Relaxed surfaces of ZrHf3N4 (Cmmm)

Miller indices refer to the conventional cell with roughly a = 6.4 Å, b = 9.1 Å, c = 3.2 Å. A slab's termination, or an adsorbate's site, needn't be the most stable one. Unless it was free, the lattice is the bulk crystal's, which may come from another functional.

A (201) slab with O added as an adsorbate (12 Hf, 16 N, 1 O and 4 Zr atoms), relaxed in r2SCAN with the first 16 atoms held:
33
Lattice="6.4228 0 0 -0.0001 6.4228 0 0 0 21.8808" pbc="T T F"
N 6.375 6.375 6.139
N 3.228 3.229 6.283
N 6.382 3.227 6.258
N 3.227 6.382 6.258
Zr 1.561 1.561 6.394
Hf 4.828 1.578 6.401
Hf 1.578 4.828 6.401
Hf 4.819 4.819 6.371
Zr 0.017 0.017 8.531
N 4.778 1.626 8.519
N 1.626 4.778 8.519
N 4.788 4.788 8.466
Hf 3.191 0.004 8.589
N 1.64 1.64 8.584
Hf 0.004 3.191 8.589
Hf 3.198 3.199 8.591
Hf 1.607 1.641 10.777
Hf 4.814 1.66 10.777
Hf 1.609 4.776 10.753
Zr 4.808 4.76 10.776
N 3.213 0.024 10.859
N 6.413 0.019 10.898
N 0.023 3.183 10.972
N 3.192 3.18 10.955
N 1.596 1.428 12.929
N 1.593 4.965 12.905
Hf 3.219 6.407 12.935
Hf 0.001 6.411 12.964
N 4.84 1.593 13.138
N 4.844 4.819 13.194
Hf 0.096 3.216 13.265
Zr 3.072 3.214 13.327
O 1.566 3.211 14.679

A (201) slab with O added as an adsorbate (12 Hf, 16 N, 1 O and 4 Zr atoms), relaxed in r2SCAN with the first 16 atoms held:
33
Lattice="6.4228 0 0 -0.0001 6.4228 0 0 0 21.8808" pbc="T T F"
N 6.375 6.375 6.139
N 3.228 3.229 6.283
N 6.382 3.227 6.258
N 3.227 6.382 6.258
Zr 1.561 1.561 6.394
Hf 4.828 1.578 6.401
Hf 1.578 4.828 6.401
Hf 4.819 4.819 6.371
Zr 0.017 0.017 8.531
N 4.778 1.626 8.519
N 1.626 4.778 8.519
N 4.788 4.788 8.466
Hf 3.191 0.004 8.589
N 1.64 1.64 8.584
Hf 0.004 3.191 8.589
Hf 3.198 3.199 8.591
Hf 1.608 1.581 10.781
Hf 4.818 1.566 10.789
N 3.202 3.192 10.839
Hf 1.609 4.869 10.752
Zr 4.807 4.864 10.798
N 0.007 3.201 10.854
N 0.023 0.034 10.995
N 3.191 0.042 10.975
N 1.577 1.772 12.915
Hf 6.41 3.24 12.938
N 1.58 4.707 12.891
Zr 3.224 3.245 12.964
N 4.849 1.588 13.154
N 4.852 4.876 13.227
Hf 0.129 0.01 13.309
Hf 3.126 0.009 13.277
O 1.653 0.012 14.666

A (201) slab (12 Hf, 16 N and 4 Zr atoms), relaxed in r2SCAN with the first 16 atoms held:
32
Lattice="6.4228 0 0 -0.0001 6.4228 0 0 0 21.8808" pbc="T T F"
N 6.375 6.375 6.139
N 3.228 3.229 6.283
N 6.382 3.227 6.258
N 3.227 6.382 6.258
Zr 1.561 1.561 6.394
Hf 4.828 1.578 6.401
Hf 1.578 4.828 6.401
Hf 4.819 4.819 6.371
Zr 0.017 0.017 8.531
N 4.778 1.626 8.519
N 1.626 4.778 8.519
N 4.788 4.788 8.466
Hf 3.191 0.004 8.589
N 1.64 1.64 8.584
Hf 0.004 3.191 8.589
Hf 3.198 3.199 8.591
Hf 1.621 1.621 10.776
Hf 4.815 1.637 10.781
N 3.175 3.175 10.797
Hf 1.637 4.815 10.781
Zr 4.797 4.797 10.837
N 0.031 0.03 10.914
N 3.196 0.047 10.856
N 0.047 3.197 10.856
Hf 0.001 0.001 12.999
Hf 6.413 3.244 12.967
Zr 3.26 3.26 12.974
Hf 3.245 6.413 12.968
N 1.592 1.591 13.085
N 4.861 1.591 13.109
N 1.592 4.86 13.11
N 4.869 4.869 13.228
